Relaxed crystal structures

ThC2 (I4/mmm), relaxed in PBEsol:
{"group": "I4/mmm", "cell": {"a": 3.754, "c": 6.349}, "sites": [["Th", "2a", 0, 0, 0], ["C", "4e", 0, 0, 0.3954]]}
